Relaxed point defects in KSnP (P63mc)

Each is one defect in a periodic cell, named by the atoms that it adds and removes. Nearby atoms may have rearranged, and its site needn't be the most stable one. Unless it was free, the lattice is the bulk crystal's, which may come from another functional.

One P vacancy (K18P17Sn18, charge -3), loosely relaxed in r2SCAN+rVV10:
53
Lattice="11.9219 0 0 5.961 10.3247 0 0 0 12.8702" pbc="T T T"
Sn 3.968 2.309 2.914
Sn 7.945 2.305 2.891
Sn 11.902 2.284 2.884
Sn 5.963 5.744 2.918
Sn 9.937 5.732 2.912
Sn 13.905 5.741 2.923
Sn 11.922 9.14 2.946
Sn 7.958 9.163 2.908
Sn 15.854 9.182 2.933
P 1.973 1.152 4.179
P 5.955 1.157 4.184
P 9.914 1.157 4.192
P 3.975 4.595 4.222
P 7.946 4.592 4.199
P 11.917 4.569 4.2
P 9.949 7.99 4.24
P 5.948 8.054 4.198
P 13.877 7.996 4.266
K 11.927 0.108 6.541
K 5.968 3.444 6.527
K 9.936 3.445 6.517
K 7.937 6.931 6.492
K 15.914 6.925 6.521
K 9.971 10.313 6.451
K 13.823 10.257 6.49
K 2.015 3.421 6.555
K 11.864 6.611 6.875
Sn 9.819 1.209 9.153
Sn 2.04 1.163 9.275
Sn 7.989 4.637 9.296
Sn 9.834 8.101 9.331
Sn 5.944 1.198 9.352
Sn 3.922 4.661 9.446
Sn 13.937 7.949 9.444
Sn 5.97 8.096 9.369
Sn 11.881 3.263 9.774
P 10.106 5.682 10.28
P 15.892 9.3 10.55
P 3.988 2.3 10.635
P 7.94 2.339 10.584
P 6.016 5.776 10.587
P 11.889 9.209 10.585
P 7.915 9.264 10.642
P 14.067 5.828 10.837
K 11.876 0.526 12.375
K 9.901 3.565 12.694
K 11.888 6.814 12.699
K 8.069 6.889 12.666
K 3.947 0.001 12.84
K 5.936 3.489 12.796
K 13.933 3.507 12.78
K 4.188 7.08 12.845
K 13.882 10.317 12.788

One P vacancy (K18P17Sn18, charge -1), relaxed in r2SCAN+rVV10:
53
Lattice="11.9219 0 0 5.961 10.3247 0 0 0 12.8702" pbc="T T T"
Sn 3.985 2.303 2.901
Sn 7.956 2.31 2.895
Sn 11.92 2.298 2.881
Sn 5.948 5.722 2.906
Sn 9.922 5.743 2.905
Sn 13.912 5.736 2.907
Sn 7.952 9.165 2.904
Sn 11.934 9.179 2.918
Sn 15.899 9.173 2.907
P 1.983 1.154 4.154
P 5.981 1.157 4.188
P 9.944 1.156 4.169
P 3.961 4.583 4.203
P 7.943 4.595 4.194
P 11.915 4.583 4.167
P 5.96 8.024 4.186
P 9.944 8.027 4.192
P 13.912 8.032 4.206
K 0.026 0.005 6.447
K 4.005 0.028 6.427
K 8.018 0.04 6.512
K 13.876 3.416 6.509
K 5.959 3.46 6.477
K 9.947 3.465 6.483
K 11.93 6.844 6.53
K 3.988 6.884 6.471
K 7.962 6.913 6.471
Sn 1.864 1.032 9.321
Sn 9.905 8.099 9.294
Sn 6.017 1.161 9.357
Sn 3.919 4.578 9.359
Sn 7.94 4.595 9.362
Sn 5.955 8.005 9.364
Sn 13.905 8.024 9.365
Sn 10.375 1.367 9.462
Sn 11.79 4.344 9.554
P 9.902 5.83 10.542
P 3.912 2.247 10.562
P 8.08 2.309 10.638
P 5.922 5.71 10.634
P 13.86 5.702 10.643
P 7.949 9.139 10.614
P 11.921 9.2 10.609
P 15.931 9.245 10.599
K 0.02 0.028 12.79
K 7.956 0.002 12.835
K 5.934 3.38 12.794
K 13.842 3.375 12.752
K 9.949 3.539 12.816
K 7.897 6.856 12.838
K 11.88 6.881 12.825
K 15.866 6.89 12.827
K 9.92 10.299 12.836

One P vacancy (K18P17Sn18, charge -2, atomic moments summing to 0.5 μB), loosely relaxed in r2SCAN+rVV10:
53
Lattice="11.9219 0 0 5.961 10.3247 0 0 0 12.8702" pbc="T T T"
Sn 3.992 2.299 2.906
Sn 7.965 2.307 2.897
Sn 11.905 2.299 2.894
Sn 9.931 5.736 2.899
Sn 13.9 5.74 2.917
Sn 5.966 5.755 2.911
Sn 11.931 9.143 2.927
Sn 7.954 9.16 2.9
Sn 15.869 9.174 2.933
P 5.98 1.145 4.179
P 1.984 1.152 4.155
P 9.933 1.155 4.198
P 3.976 4.592 4.194
P 7.949 4.598 4.192
P 11.91 4.582 4.192
P 9.945 8.002 4.21
P 5.956 8.051 4.203
P 13.886 8.005 4.251
K 4.014 0.007 6.417
K 11.965 0.092 6.519
K 2.011 3.424 6.498
K 5.965 3.441 6.48
K 9.94 3.451 6.533
K 3.995 6.897 6.495
K 7.941 6.929 6.49
K 13.912 10.305 6.52
K 11.855 6.717 6.745
Sn 2.027 1.214 9.285
Sn 5.991 1.176 9.34
Sn 7.956 4.627 9.324
Sn 9.809 8.154 9.312
Sn 9.983 1.255 9.387
Sn 3.971 4.618 9.379
Sn 13.889 7.938 9.4
Sn 5.946 8.111 9.388
Sn 11.975 3.718 9.712
P 10.042 5.742 10.314
P 4.032 2.294 10.598
P 7.957 2.346 10.632
P 5.976 5.789 10.606
P 11.886 9.194 10.579
P 15.851 9.225 10.622
P 7.894 9.314 10.64
P 13.924 5.65 10.672
K 11.862 0.233 12.662
K 9.948 3.555 12.708
K 11.884 6.815 12.71
K 8.027 6.904 12.68
K 7.889 0.017 12.82
K 2.009 3.385 12.795
K 5.954 3.489 12.819
K 15.913 6.918 12.829
K 9.93 10.32 12.832

One Sn vacancy (K18P18Sn17, charge -2), relaxed in r2SCAN+rVV10:
53
Lattice="11.9219 0 0 5.961 10.3247 0 0 0 12.8702" pbc="T T T"
K 5.966 3.458 0.047
K 7.934 6.864 0.012
K 3.979 6.872 0.066
K 11.911 6.882 0.059
K 9.928 10.319 0.056
K 13.886 10.312 0.076
K 0.027 0.005 0.272
K 9.956 3.445 0.262
K 13.813 3.374 0.363
Sn 4.058 2.268 2.836
Sn 5.982 5.755 2.9
Sn 9.963 5.825 2.893
Sn 13.9 5.799 2.864
Sn 8.052 9.135 2.869
Sn 7.997 2.236 2.997
Sn 11.939 9.185 3.007
Sn 15.866 9.26 2.997
P 1.841 1.258 3.625
P 11.934 4.416 3.737
P 3.981 4.593 4.117
P 5.949 1.172 4.243
P 7.966 4.62 4.156
P 5.998 8.048 4.151
P 13.923 8.007 4.239
P 9.866 1.118 4.281
P 9.967 8.048 4.279
K 13.837 3.391 6.097
K 0.073 0.105 6.208
K 3.803 0.138 6.24
K 10.031 3.465 6.242
K 11.95 6.7 6.283
K 5.997 3.483 6.397
K 4.028 6.906 6.392
K 7.963 6.9 6.423
K 13.849 10.29 6.471
Sn 3.948 4.574 9.345
Sn 1.959 1.178 9.393
Sn 5.941 1.17 9.395
Sn 9.962 1.155 9.408
Sn 11.939 4.542 9.4
Sn 7.975 4.568 9.358
Sn 9.942 8.029 9.364
Sn 13.926 7.993 9.404
Sn 5.958 8.065 9.356
P 5.96 5.741 10.597
P 3.941 2.318 10.682
P 7.96 2.306 10.683
P 9.949 5.718 10.657
P 13.913 5.691 10.694
P 7.943 9.197 10.651
P 11.925 9.18 10.651
P 15.914 9.18 10.69
P 11.923 2.289 10.755

One Sn vacancy (K18P18Sn17, charge -1, atomic moments summing to 0.5 μB), relaxed in r2SCAN+rVV10:
53
Lattice="11.9219 0 0 5.961 10.3247 0 0 0 12.8702" pbc="T T T"
K 5.935 3.449 0.038
K 3.963 6.85 0.043
K 7.951 6.88 0.049
K 11.911 6.896 0.025
K 9.941 10.305 0.023
K 13.901 10.319 0.03
K 9.902 3.487 0.12
K 5.985 10.259 0.12
K 13.849 3.412 0.197
Sn 3.964 2.277 2.891
Sn 7.968 2.309 2.912
Sn 13.877 5.733 2.893
Sn 5.988 5.757 2.908
Sn 10.006 5.776 2.904
Sn 8.018 9.21 2.905
Sn 11.946 9.189 2.933
Sn 15.907 9.187 2.918
P 1.929 1.201 3.989
P 11.934 4.491 3.985
P 3.987 4.6 4.137
P 9.8 1.074 4.209
P 5.977 1.172 4.18
P 7.98 4.619 4.167
P 13.929 8.026 4.183
P 5.997 8.053 4.171
P 9.977 8.056 4.205
K 3.905 0.072 6.337
K 11.962 0.087 6.307
K 10.017 3.443 6.308
K 13.899 3.443 6.282
K 11.942 6.78 6.328
K 5.991 3.48 6.396
K 4.016 6.899 6.399
K 7.992 6.917 6.408
K 13.822 10.268 6.506
Sn 7.962 4.588 9.347
Sn 5.966 8.042 9.347
Sn 9.949 8.035 9.343
Sn 9.94 1.148 9.399
Sn 1.951 1.168 9.393
Sn 5.937 1.174 9.377
Sn 11.923 4.543 9.397
Sn 3.966 4.583 9.356
Sn 13.92 7.992 9.376
P 5.967 5.743 10.62
P 9.938 5.743 10.637
P 7.955 9.177 10.633
P 11.932 9.185 10.624
P 3.944 2.31 10.666
P 7.943 2.313 10.656
P 11.901 2.279 10.741
P 13.906 5.704 10.668
P 15.906 9.165 10.656

One interstitial P atom (K18P19Sn18, charge +1), relaxed in r2SCAN+rVV10:
55
Lattice="11.9219 0 0 5.961 10.3247 0 0 0 12.8702" pbc="T T T"
K 15.834 6.92 0.002
Sn 9.023 9.284 2.492
Sn 4.042 2.211 2.787
Sn 11.79 2.317 2.861
Sn 7.876 2.377 2.896
Sn 5.935 5.746 2.917
Sn 9.943 5.731 2.93
Sn 13.888 5.728 2.965
Sn 12.106 9.057 3.006
Sn 15.631 9.166 2.966
P 6.572 9.576 2.999
P 1.806 0.843 4.076
P 5.936 1.13 4.167
P 9.826 1.184 4.176
P 3.959 4.477 4.167
P 11.909 4.548 4.213
P 7.92 4.657 4.21
P 10.088 7.956 4.316
P 5.689 8.053 4.277
P 13.899 7.918 4.417
K 1.964 3.348 6.399
K 5.988 3.446 6.445
K 7.903 6.971 6.445
K 3.966 0.009 6.473
K 7.915 0.001 6.48
K 11.764 0.035 6.528
K 9.887 3.489 6.468
K 3.967 6.773 6.558
K 11.932 6.794 6.603
Sn 1.94 1.187 9.32
Sn 5.947 1.207 9.291
Sn 7.916 4.65 9.327
Sn 3.934 4.665 9.304
Sn 13.945 8.042 9.321
Sn 5.951 8.093 9.346
Sn 9.913 8.059 9.321
Sn 9.897 1.196 9.361
Sn 11.908 4.595 9.352
P 3.94 2.388 10.522
P 11.949 9.208 10.519
P 11.896 2.325 10.63
P 7.903 2.355 10.6
P 5.924 5.8 10.593
P 9.913 5.779 10.601
P 13.881 5.769 10.624
P 7.948 9.228 10.609
P 15.883 9.222 10.625
K 4.117 0.168 12.527
K 7.907 0.049 12.824
K 11.888 0.033 12.819
K 5.916 3.523 12.788
K 9.879 3.485 12.821
K 7.901 6.917 12.825
K 11.87 6.954 12.843
K 13.868 3.468 12.864

One interstitial P atom (K18P19Sn18, charge +3), loosely relaxed in r2SCAN+rVV10:
55
Lattice="11.9219 0 0 5.961 10.3247 0 0 0 12.8702" pbc="T T T"
K 9.934 3.217 0.072
Sn 3.993 2.714 2.739
Sn 8.042 8.969 2.821
Sn 11.828 9.021 2.832
Sn 11.947 2.424 2.941
Sn 9.926 5.722 2.933
Sn 5.985 5.9 2.867
Sn 13.875 5.868 2.865
Sn 15.908 9.227 2.861
Sn 7.917 2.43 2.959
P 2.168 1.048 3.91
P 5.753 1.08 3.963
P 9.937 1.24 4.082
P 7.892 4.647 4.207
P 11.961 4.633 4.206
P 3.975 4.851 4.168
P 5.982 8.16 4.192
P 13.892 8.152 4.172
P 9.939 7.987 4.279
P 3.914 1.483 5.118
K 7.919 0.14 6.413
K 0.104 0.159 6.425
K 5.91 3.523 6.524
K 9.93 3.517 6.474
K 13.955 3.559 6.544
K 12.028 6.847 6.477
K 7.889 6.859 6.502
K 15.911 7.075 6.478
K 10.029 9.748 7.143
Sn 9.93 1.086 9.333
Sn 3.977 4.627 9.332
Sn 5.975 8.045 9.313
Sn 13.888 8.046 9.323
Sn 2.019 1.119 9.391
Sn 5.981 1.102 9.398
Sn 7.955 4.518 9.373
Sn 11.894 4.549 9.364
Sn 9.955 7.714 9.536
P 7.966 2.221 10.623
P 11.926 2.221 10.572
P 3.993 2.318 10.587
P 13.89 5.741 10.563
P 5.97 5.752 10.569
P 7.989 9.126 10.592
P 11.896 9.108 10.638
P 15.896 9.147 10.594
P 9.926 5.486 10.79
K 13.836 3.463 12.748
K 6.027 3.488 12.754
K 3.955 6.843 12.806
K 7.951 6.812 12.814
K 11.884 6.793 12.835
K 5.99 10.214 12.841
K 3.965 0.011 12.851
K 13.867 10.222 12.866

One interstitial P atom (K18P19Sn18, charge -1), loosely relaxed in r2SCAN+rVV10:
55
Lattice="11.9219 0 0 5.961 10.3247 0 0 0 12.8702" pbc="T T T"
K 7.931 0.02 0.023
K 4.029 0.001 0.056
K 2.048 3.442 0.086
K 6.144 3.589 0.107
K 4.106 6.908 0.124
K 11.935 6.939 0.054
Sn 3.921 2.306 2.927
Sn 7.933 2.283 2.932
Sn 11.865 2.264 2.931
Sn 9.882 5.705 2.94
Sn 13.883 5.665 2.943
Sn 7.906 9.137 2.916
Sn 11.885 9.146 2.936
Sn 15.872 9.16 2.918
Sn 5.898 5.665 2.977
P 1.943 1.117 4.181
P 5.903 1.148 4.168
P 9.888 1.114 4.218
P 7.902 4.562 4.239
P 11.87 4.554 4.209
P 5.922 7.965 4.19
P 9.892 8.009 4.216
P 13.885 7.969 4.173
P 3.91 4.545 4.297
K 5.947 10.202 6.317
K 13.714 10.215 6.281
K 3.955 0.024 6.459
K 5.928 3.424 6.537
K 9.876 3.445 6.485
K 7.937 6.878 6.514
K 11.917 6.868 6.46
K 15.871 6.865 6.548
K 13.748 3.345 6.582
P 11.452 1.742 8.601
Sn 9.266 0.739 9.112
Sn 2.357 1.261 9.426
Sn 5.996 1.267 9.448
Sn 8.015 4.614 9.394
Sn 12.128 4.844 9.443
Sn 9.977 8.086 9.368
Sn 5.987 8.188 9.375
Sn 13.998 7.977 9.452
Sn 4.016 4.615 9.559
P 12.249 2.49 10.467
P 6.053 5.843 10.645
P 11.974 9.22 10.619
P 8.015 9.278 10.646
P 8.003 2.354 10.707
P 9.991 5.805 10.658
P 15.917 9.163 10.743
P 4.193 2.38 10.927
P 14.025 5.833 10.904
K 11.952 0.113 12.789
K 10.082 3.455 12.784
K 7.994 6.956 12.86

One interstitial P atom (K18P19Sn18, charge -3), loosely relaxed in r2SCAN+rVV10:
55
Lattice="11.9219 0 0 5.961 10.3247 0 0 0 12.8702" pbc="T T T"
K 5.969 3.365 0.006
K 3.969 6.858 0.031
K 11.925 6.71 0.068
K 7.907 6.896 0.067
K 9.944 10.262 0.112
K 13.9 10.306 0.061
K 11.897 0.123 0.185
Sn 11.849 3.135 2.191
Sn 8.027 2.251 2.845
Sn 5.946 5.649 2.903
Sn 9.954 5.8 2.921
Sn 4.035 2.153 2.955
Sn 13.927 5.739 2.972
Sn 15.837 9.039 2.992
Sn 8.016 9.131 3.005
Sn 12.013 9.129 3.073
P 11.738 0.92 3.333
P 7.99 4.55 4.116
P 1.905 1.089 4.205
P 6.104 1.136 4.247
P 3.993 4.492 4.171
P 11.94 4.674 4.222
P 5.978 7.923 4.213
P 9.728 0.938 4.314
P 10.01 8.066 4.337
P 13.927 7.922 4.384
K 9.972 3.36 6.317
K 3.956 0.106 6.38
K 2.004 3.419 6.381
K 6.042 3.431 6.376
K 8.003 6.867 6.393
K 5.938 10.235 6.441
K 4.042 6.794 6.459
K 11.899 6.858 6.542
K 13.836 10.207 6.585
Sn 1.941 1.147 9.337
Sn 5.923 1.054 9.276
Sn 9.992 1.134 9.323
Sn 4 4.53 9.345
Sn 7.941 4.591 9.31
Sn 11.893 4.564 9.349
Sn 5.977 8.029 9.377
Sn 13.939 8.017 9.398
Sn 9.895 8.096 9.351
P 7.916 2.231 10.509
P 4.02 2.207 10.579
P 5.97 5.694 10.648
P 13.927 5.701 10.599
P 9.898 5.772 10.59
P 11.91 2.3 10.668
P 11.927 9.139 10.664
P 7.92 9.203 10.685
P 15.914 9.18 10.674
K 2.232 3.454 12.733
K 9.676 3.51 12.654

One interstitial P atom (K18P19Sn18, charge +2, atomic moments summing to 0.5 μB), loosely relaxed in r2SCAN+rVV10:
55
Lattice="11.9219 0 0 5.961 10.3247 0 0 0 12.8702" pbc="T T T"
K 9.936 3.24 0.03
Sn 3.993 2.703 2.739
Sn 8.036 8.996 2.829
Sn 11.828 9.046 2.838
Sn 7.956 2.44 2.928
Sn 11.906 2.437 2.913
Sn 9.929 5.74 2.945
Sn 5.989 5.889 2.876
Sn 13.876 5.863 2.874
Sn 15.901 9.249 2.874
P 2.142 1.068 3.919
P 5.781 1.097 3.974
P 9.939 1.24 4.139
P 7.902 4.649 4.215
P 11.96 4.636 4.216
P 3.979 4.84 4.167
P 5.977 8.153 4.186
P 13.885 8.151 4.173
P 9.934 8.01 4.286
P 3.915 1.445 5.12
K 7.913 0.14 6.412
K 0.108 0.153 6.411
K 5.907 3.506 6.496
K 9.937 3.515 6.472
K 13.958 3.542 6.516
K 12.019 6.845 6.482
K 7.883 6.857 6.497
K 15.908 7.068 6.475
K 10.035 9.751 7.156
Sn 9.941 1.089 9.324
Sn 3.977 4.608 9.323
Sn 5.976 8.043 9.325
Sn 13.892 8.034 9.331
Sn 2.011 1.124 9.353
Sn 5.976 1.113 9.386
Sn 7.956 4.505 9.376
Sn 11.906 4.524 9.366
Sn 9.943 7.716 9.529
P 7.965 2.21 10.629
P 11.934 2.207 10.599
P 3.985 2.308 10.599
P 5.968 5.742 10.572
P 13.897 5.731 10.576
P 7.985 9.135 10.6
P 11.894 9.11 10.627
P 15.895 9.148 10.602
P 9.933 5.492 10.78
K 6.022 3.478 12.749
K 3.964 0.009 12.845
K 13.839 3.459 12.751
K 3.959 6.845 12.813
K 7.953 6.818 12.811
K 11.888 6.803 12.837
K 5.984 10.222 12.846
K 13.866 10.227 12.864

One interstitial P atom (K18P19Sn18, charge -2, atomic moments summing to 0.5 μB), loosely relaxed in r2SCAN+rVV10:
55
Lattice="11.9219 0 0 5.961 10.3247 0 0 0 12.8702" pbc="T T T"
K 5.956 3.355 0.036
K 11.93 6.695 0.081
K 3.975 6.862 0.058
K 7.933 6.885 0.066
K 9.934 10.256 0.119
K 13.903 10.297 0.078
K 11.905 0.125 0.158
Sn 11.932 3.17 2.129
Sn 3.937 2.165 2.95
Sn 8.034 2.249 2.889
Sn 5.958 5.634 2.921
Sn 13.921 5.734 2.956
Sn 9.947 5.814 2.955
Sn 8.002 9.109 3.014
Sn 15.846 9.053 2.999
Sn 11.981 9.126 3.054
P 11.769 0.981 3.276
P 6.057 1.14 4.22
P 3.981 4.493 4.175
P 7.987 4.55 4.156
P 11.926 4.67 4.21
P 5.967 7.903 4.213
P 1.891 1.035 4.267
P 9.796 0.95 4.316
P 13.919 7.938 4.36
P 9.997 8.087 4.361
K 9.975 3.363 6.336
K 3.976 0.123 6.4
K 1.984 3.422 6.365
K 6.03 3.422 6.371
K 4.015 6.797 6.442
K 7.995 6.862 6.4
K 11.897 6.856 6.505
K 5.925 10.199 6.453
K 13.828 10.227 6.518
Sn 5.956 1.044 9.284
Sn 1.952 1.124 9.339
Sn 9.966 1.114 9.348
Sn 4.004 4.536 9.34
Sn 7.941 4.573 9.325
Sn 11.917 4.565 9.343
Sn 9.909 8.094 9.343
Sn 5.969 8.005 9.404
Sn 13.938 8.038 9.372
P 7.911 2.234 10.542
P 4.022 2.204 10.561
P 13.932 5.732 10.587
P 9.918 5.775 10.573
P 11.918 2.302 10.655
P 5.969 5.686 10.659
P 11.926 9.134 10.671
P 7.929 9.189 10.683
P 15.915 9.172 10.687
K 2.267 3.489 12.687
K 9.662 3.524 12.663

One interstitial Sn atom (K18P18Sn19, charge +4), relaxed in r2SCAN+rVV10:
55
Lattice="11.9219 0 0 5.961 10.3247 0 0 0 12.8702" pbc="T T T"
K 7.847 6.78 0.03
K 11.946 6.779 0.016
Sn 3.976 4.555 1.616
Sn 7.916 2.249 2.767
Sn 12.001 2.287 2.765
Sn 7.997 9.122 2.85
Sn 11.843 9.094 2.844
Sn 15.883 9.136 2.769
Sn 9.931 5.726 2.864
Sn 4 2.361 3.482
Sn 5.893 5.648 3.459
Sn 14.018 5.659 3.481
P 9.969 1.142 3.978
P 5.928 8.072 4.127
P 1.95 1.1 4.177
P 6.036 1.05 4.174
P 7.992 4.463 4.158
P 11.904 4.506 4.16
P 9.912 7.969 4.19
P 13.906 8.085 4.152
P 3.999 4.558 4.945
K 8.058 0.018 6.356
K 9.966 3.408 6.388
K 17.874 10.314 6.371
K 7.959 6.853 6.467
K 11.904 6.889 6.465
K 9.968 10.232 6.482
K 6.188 3.252 6.708
K 13.708 3.278 6.715
K 15.889 7.133 6.669
Sn 9.953 1.125 9.064
Sn 6.018 0.943 9.275
Sn 1.963 0.956 9.272
Sn 3.964 4.569 9.345
Sn 8.028 4.574 9.304
Sn 11.807 4.618 9.282
Sn 6.028 8.045 9.286
Sn 13.799 8.091 9.266
Sn 9.909 7.962 9.391
P 3.987 2.209 10.361
P 8.023 2.186 10.399
P 11.879 2.232 10.371
P 13.877 5.74 10.437
P 15.877 9.234 10.374
P 5.963 5.707 10.471
P 9.91 5.69 10.698
P 7.939 9.112 10.688
P 11.875 9.107 10.694
K 6.146 3.234 12.476
K 13.719 3.28 12.459
K 15.86 7.116 12.5
K 17.798 10.324 12.742
K 9.929 3.298 12.757
K 13.913 10.278 12.76
K 3.93 0.046 12.865

One interstitial Sn atom (K18P18Sn19, charge +3, atomic moments summing to 0.5 μB), relaxed in r2SCAN+rVV10:
55
Lattice="11.9219 0 0 5.961 10.3247 0 0 0 12.8702" pbc="T T T"
K 3.944 0.011 0.006
K 7.869 6.79 0.029
K 11.949 6.782 0.017
Sn 3.978 4.562 1.508
Sn 7.922 2.25 2.781
Sn 11.979 2.28 2.778
Sn 11.859 9.1 2.849
Sn 15.885 9.129 2.783
Sn 9.936 5.72 2.859
Sn 7.985 9.126 2.856
Sn 3.991 2.389 3.426
Sn 5.868 5.645 3.412
Sn 14.034 5.648 3.427
P 9.959 1.131 4.007
P 5.928 8.066 4.147
P 1.95 1.109 4.172
P 6.023 1.064 4.169
P 7.983 4.478 4.154
P 11.91 4.509 4.161
P 9.916 7.971 4.184
P 13.908 8.072 4.162
P 3.993 4.561 4.917
K 8.024 0.007 6.375
K 9.959 3.417 6.391
K 5.967 10.314 6.386
K 7.956 6.856 6.46
K 11.905 6.881 6.462
K 9.96 10.24 6.466
K 6.164 3.272 6.687
K 13.728 3.297 6.705
K 15.893 7.107 6.663
Sn 9.951 1.121 9.057
Sn 1.995 0.974 9.283
Sn 5.978 0.967 9.28
Sn 3.967 4.558 9.347
Sn 8.009 4.594 9.304
Sn 11.829 4.622 9.292
Sn 6.032 8.021 9.297
Sn 13.806 8.051 9.281
Sn 9.912 7.968 9.393
P 8.021 2.192 10.381
P 11.875 2.225 10.368
P 15.879 9.235 10.371
P 3.984 2.211 10.463
P 5.967 5.706 10.528
P 13.879 5.724 10.508
P 9.916 5.692 10.689
P 7.94 9.117 10.685
P 11.886 9.11 10.683
K 6.178 3.229 12.483
K 13.692 3.25 12.475
K 15.865 7.138 12.494
K 9.928 3.305 12.741
K 13.917 10.285 12.747
K 17.803 10.316 12.737

One interstitial Sn atom (K18P18Sn19, charge +1, atomic moments summing to 0.5 μB), loosely relaxed in r2SCAN+rVV10:
55
Lattice="11.9219 0 0 5.961 10.3247 0 0 0 12.8702" pbc="T T T"
K 5.885 3.396 0.039
Sn 2.202 1.427 1.587
Sn 7.962 2.286 2.944
Sn 9.946 5.748 2.909
Sn 13.906 5.667 2.876
Sn 5.938 5.758 2.933
Sn 11.921 9.184 2.904
Sn 15.889 9.175 2.927
Sn 7.932 8.984 2.981
Sn 11.718 2.326 3.062
Sn 4.186 2.364 3.274
P 13.906 7.986 4.138
P 1.945 1.088 4.217
P 7.945 4.611 4.175
P 11.922 4.606 4.226
P 9.986 8.024 4.232
P 6.103 1.075 4.325
P 9.809 1.085 4.317
P 3.962 4.681 4.295
P 5.881 7.995 4.275
K 11.959 6.883 6.447
K 13.901 3.448 6.496
K 6.036 3.488 6.486
K 9.903 3.468 6.464
K 7.963 6.887 6.456
K 15.876 6.896 6.522
K 9.956 10.315 6.505
K 17.843 10.311 6.512
K 13.907 10.257 6.555
Sn 13.954 8.087 9.174
Sn 1.978 1.134 9.346
Sn 5.936 1.202 9.335
Sn 9.906 1.187 9.331
Sn 4.003 4.541 9.319
Sn 11.886 4.595 9.282
Sn 5.968 7.984 9.323
Sn 9.943 7.99 9.292
Sn 7.948 4.596 9.373
P 13.907 5.847 10.414
P 11.994 9.148 10.467
P 15.882 9.178 10.53
P 7.924 2.306 10.641
P 11.908 2.307 10.588
P 5.94 5.715 10.635
P 9.952 5.739 10.624
P 7.953 9.141 10.574
P 3.939 2.278 10.656
K 13.806 3.812 12.51
K 10.12 10.06 12.61
K 17.771 10.22 12.711
K 7.92 6.832 12.839
K 11.94 6.896 12.813
K 15.863 6.901 12.816
K 13.91 10.31 12.825
K 9.923 3.419 12.855

P in place of one K atom (K17P19Sn18, charge -2), loosely relaxed in r2SCAN+rVV10:
54
Lattice="11.9219 0 0 5.961 10.3247 0 0 0 12.8702" pbc="T T T"
K 9.956 3.42 0.027
K 4.078 7.003 0.012
K 11.898 6.961 0.036
K 13.849 3.376 0.056
Sn 3.978 2.31 2.901
Sn 7.944 2.317 2.912
Sn 11.886 2.417 2.887
Sn 5.972 5.717 2.926
Sn 7.95 9.14 2.894
Sn 11.924 9.199 2.924
Sn 15.89 9.161 2.906
Sn 9.99 5.741 2.997
Sn 13.861 5.748 2.999
P 1.962 1.154 4.114
P 5.956 1.181 4.196
P 9.932 1.151 4.159
P 3.975 4.587 4.211
P 7.96 4.591 4.225
P 5.957 8.016 4.193
P 13.887 8.05 4.246
P 9.95 8.058 4.238
P 11.929 4.644 4.386
K 0.016 0.009 6.378
K 3.989 0.022 6.386
K 7.933 0.003 6.417
K 7.989 6.913 6.436
K 15.876 6.903 6.436
K 2.013 3.416 6.467
K 9.953 3.412 6.49
K 5.973 3.481 6.471
K 11.932 6.907 6.507
Sn 2.034 1.059 9.247
Sn 5.963 7.948 9.235
Sn 9.915 1.008 9.26
Sn 5.971 1.131 9.324
Sn 7.994 4.591 9.331
Sn 13.83 7.929 9.321
Sn 10.056 7.988 9.261
Sn 3.939 4.586 9.362
Sn 11.948 4.34 9.606
P 8.002 9.075 10.409
P 7.992 2.275 10.548
P 15.887 9.056 10.494
P 3.963 2.264 10.573
P 5.974 5.695 10.59
P 9.952 5.734 10.648
P 13.921 5.695 10.732
P 11.933 9.216 10.656
P 11.931 1.812 10.758
P 11.89 0.845 12.636
K 3.506 0.07 12.834
K 8.367 0.072 12.837
K 5.96 3.336 12.815
K 7.818 7.051 12.829

P in place of one K atom (K17P19Sn18, charge -4), relaxed in r2SCAN+rVV10:
54
Lattice="11.9219 0 0 5.961 10.3247 0 0 0 12.8702" pbc="T T T"
K 1.83 3.144 0.004
K 5.951 3.431 0.039
K 4.072 7.048 0.035
K 7.807 7.064 0.014
K 9.684 10.323 0.027
K 14.1 10.316 0.02
K 11.9 6.848 0.088
P 11.96 0.087 0.878
Sn 16.108 9.322 2.6
Sn 11.918 2.209 2.72
Sn 7.82 9.247 2.665
Sn 3.96 2.288 2.916
Sn 7.98 2.297 2.915
Sn 5.969 5.752 2.914
Sn 10.018 5.777 3.033
Sn 13.841 5.793 3.045
Sn 11.945 9.087 3.028
P 1.986 1.134 4.139
P 9.958 1.145 4.144
P 5.958 8.059 4.114
P 5.968 1.166 4.172
P 3.989 4.582 4.187
P 7.951 4.594 4.19
P 9.955 8.042 4.313
P 13.895 8.028 4.338
P 11.935 4.606 4.354
K 0.019 0.009 6.313
K 4.009 0 6.372
K 7.958 0.001 6.371
K 2.004 3.444 6.388
K 9.95 3.449 6.392
K 5.979 3.45 6.4
K 7.96 6.918 6.364
K 15.901 6.902 6.371
K 11.919 6.904 6.486
Sn 2.009 1.13 9.255
Sn 5.958 1.117 9.342
Sn 9.915 1.126 9.257
Sn 3.956 4.596 9.344
Sn 7.953 4.59 9.335
Sn 11.925 4.64 9.3
Sn 5.956 8.022 9.276
Sn 9.951 8.008 9.316
Sn 13.884 8.005 9.328
P 11.92 2.289 10.451
P 7.934 9.179 10.527
P 15.903 9.175 10.538
P 3.973 2.29 10.599
P 7.946 2.284 10.592
P 5.956 5.738 10.6
P 9.918 5.719 10.652
P 13.917 5.72 10.674
P 11.912 9.18 10.663
K 10.062 3.151 12.858
